Relaxed surfaces of SrBiNO5 (Cmcm)

Miller indices refer to the conventional cell with roughly a = 5.8 Å, b = 14.6 Å, c = 5.7 Å. A slab's termination, or an adsorbate's site, needn't be the most stable one. Unless it was free, the lattice is the bulk crystal's, which may come from another functional.

A (010) slab (4 Bi, 4 N, 20 O and 4 Sr atoms), relaxed in r2SCAN:
32
Lattice="5.5996 0 0 0 5.8012 0 0 0 33.0207" pbc="T T F"
O 4.2 0 7.897
N 4.2 0 9.102
O 4.2 1.083 9.776
O 4.2 4.718 9.776
Sr 4.2 2.901 11.394
Bi 1.4 0 11.698
O 0.018 1.336 12.734
O 2.782 1.336 12.734
O 0.018 4.465 12.734
O 2.782 4.465 12.734
Bi 4.2 0 13.747
Sr 1.4 2.901 14.077
O 4.2 2.901 15.218
O 1.4 1.082 15.922
O 1.4 4.719 15.922
N 1.4 0 16.54
N 4.2 2.901 16.481
O 4.2 1.819 17.098
O 4.2 3.983 17.098
O 1.4 0 17.803
Sr 4.2 0 18.944
Bi 1.4 2.901 19.274
O 2.818 1.564 20.287
O 5.581 1.564 20.287
O 2.818 4.237 20.287
O 5.581 4.237 20.287
Bi 4.2 2.901 21.323
Sr 1.4 0 21.627
O 1.4 1.818 23.245
O 1.4 3.983 23.245
N 1.4 2.901 23.919
O 1.4 2.901 25.124

A (131) slab (8 Bi, 8 N, 40 O and 8 Sr atoms), relaxed in r2SCAN with the first 30 atoms held:
64
Lattice="8.0629 0 0 1.8019 9.6544 0 0 0 26.748" pbc="T T F"
O 3.344 2.133 11.001
O 9.161 8.643 10.952
O 5.305 8.537 11.083
O 2.566 4.07 11.592
Bi 7.233 9.4 11.668
N 3.344 3.118 11.791
N 7.376 3.147 11.815
Sr 1.257 6.304 11.766
Sr 3.202 9.615 11.84
Bi 5.289 6.519 11.938
O 8.154 2.195 12.014
O 7.217 7.382 12.523
O 7.376 4.132 12.605
O 3.361 7.276 12.654
O 4.123 3.129 12.764
O 2.708 0.614 13.984
O 5.273 6.121 14.094
O 9.32 9.266 14.143
O 1.416 6.015 14.225
O 6.74 1.548 14.734
Bi 3.344 6.878 14.81
N 7.518 0.596 14.933
Sr 5.431 3.782 14.908
N 3.487 0.625 14.957
Sr 7.376 7.093 14.982
Bi 1.4 3.998 15.08
O 6.067 9.327 15.156
O 3.487 1.61 15.747
O 3.328 4.86 15.665
O 7.535 4.754 15.796
O 3.155 1.511 7.79
O 7.556 1.427 7.928
O 2.555 5.263 7.984
O 7.009 4.566 8.133
O 6.515 6.677 8.122
Bi 1.412 2.199 8.638
Sr 5.358 2.487 8.553
N 7.108 5.697 8.641
Sr 5.167 8.828 8.662
N 3.402 5.57 8.819
Bi 9.211 9.082 8.797
O 4.273 4.751 9.209
O 3.409 6.742 9.337
O 1.291 0.241 9.47
O 5.476 0.178 9.46
O 7.803 5.874 9.669
O 6.582 3.123 10.857
O 0.249 0.62 15.891
O 8.892 7.523 17.079
O 5.54 3.502 17.278
O 1.355 3.565 17.287
O 5.224 6.656 17.411
O 4.36 8.646 17.539
N 5.231 7.828 17.929
Bi 7.485 4.315 17.951
Bi 5.419 1.544 18.11
Sr 3.466 4.57 18.086
N 1.525 7.701 18.107
Sr 1.473 1.256 18.195
O 2.118 6.721 18.626
O 9.687 8.832 18.615
O 7.338 2.317 18.82
O 6.078 8.134 18.764
O 3.676 2.233 18.958

A (130) slab (6 Bi, 6 N, 30 O and 6 Sr atoms), relaxed in r2SCAN:
48
Lattice="5.5996 0 0 0 11.5068 0 0 0 27.2115" pbc="T T F"
O 1.4 9.772 8.003
Bi 1.4 4.405 8.919
O 0.032 2.742 8.99
O 2.768 2.742 8.99
Sr 1.4 0.799 9.137
N 1.4 9.221 9.121
O 1.4 7.98 9.253
O 4.2 0.125 9.987
O 4.2 9.477 10.149
O 1.4 9.955 10.154
Bi 4.2 3.183 10.526
O 0 4.936 10.52
O 2.8 4.936 10.52
Sr 4.2 6.971 10.642
N 4.2 10.592 10.704
O 1.4 1.185 11.643
O 4.2 10.682 11.949
Sr 1.4 5.25 12.57
O 0.004 7.303 12.621
O 2.795 7.303 12.621
N 1.4 1.507 12.846
Bi 1.4 8.976 12.894
O 1.4 2.708 13.18
O 4.2 4.354 13.479
O 1.4 0.609 13.733
O 4.2 2.255 14.032
Bi 4.2 7.495 14.318
N 4.2 3.456 14.365
O 2.804 9.168 14.591
O 5.595 9.168 14.591
Sr 4.2 11.221 14.642
O 1.4 5.788 15.263
O 4.2 3.778 15.569
N 1.4 5.878 16.507
Sr 1.4 9.499 16.569
O 0 0.027 16.692
O 2.8 0.027 16.692
Bi 1.4 1.78 16.686
O 4.2 6.515 17.058
O 1.4 6.993 17.063
O 1.4 4.838 17.224
O 4.2 8.491 17.958
Sr 4.2 4.165 18.074
N 4.2 7.249 18.091
O 2.832 2.221 18.222
O 5.567 2.221 18.222
Bi 4.2 0.559 18.293
O 4.2 6.699 19.209

A (150) slab (8 Bi, 8 N, 40 O and 8 Sr atoms), relaxed in r2SCAN with the first 32 atoms held:
64
Lattice="5.5996 0 0 0 16.3409 0 0 0 27.0297" pbc="T T F"
O 1.4 0.25 11.311
Bi 1.4 13.35 11.257
O 4.2 2.178 11.543
N 4.2 3.423 11.494
O 0 11.693 11.566
O 2.8 11.693 11.566
O 1.4 5.304 11.816
Sr 1.4 9.692 12.008
Sr 4.2 16.052 12.348
O 4.2 4.099 12.54
O 1.4 7.225 12.814
O 0 14.051 12.791
O 2.8 14.051 12.791
N 1.4 5.98 12.863
O 4.2 9.154 13.046
Bi 4.2 12.393 13.1
Bi 1.4 2.158 13.93
O 1.4 5.398 13.984
O 0 0.501 14.239
O 2.8 0.501 14.239
O 4.2 7.327 14.216
N 4.2 8.572 14.166
O 1.4 10.453 14.489
Sr 1.4 14.841 14.681
Sr 4.2 4.86 15.021
O 4.2 9.248 15.213
O 0 2.859 15.463
O 2.8 2.859 15.463
N 1.4 11.129 15.536
O 1.4 12.374 15.487
O 4.2 14.302 15.719
Bi 4.2 1.201 15.773
O 4.2 15.201 8.171
O 4.2 13.037 8.367
Bi 1.4 8.031 8.583
N 4.2 14.212 8.873
O 0.036 6.425 9.002
O 2.764 6.425 9.002
O 1.4 0.92 9.232
Sr 1.4 4.517 9.477
Sr 4.2 10.941 9.765
O 0.005 8.913 10.017
O 2.795 8.913 10.017
O 4.2 14.292 10.149
N 1.4 1.172 10.426
O 4.2 4.014 10.374
Bi 4.2 7.2 10.401
O 1.4 2.376 10.836
O 4.2 12.176 16.194
Bi 1.4 7.352 16.629
N 4.2 13.38 16.604
O 1.4 10.538 16.655
O 1.4 0.26 16.881
O 2.805 5.639 17.013
O 5.595 5.639 17.013
Sr 1.4 3.611 17.265
Sr 4.2 10.035 17.552
O 4.2 13.632 17.797
O 2.836 8.127 18.028
O 5.564 8.127 18.028
N 1.4 0.34 18.157
Bi 4.2 6.521 18.446
O 1.4 1.515 18.662
O 1.4 15.692 18.859
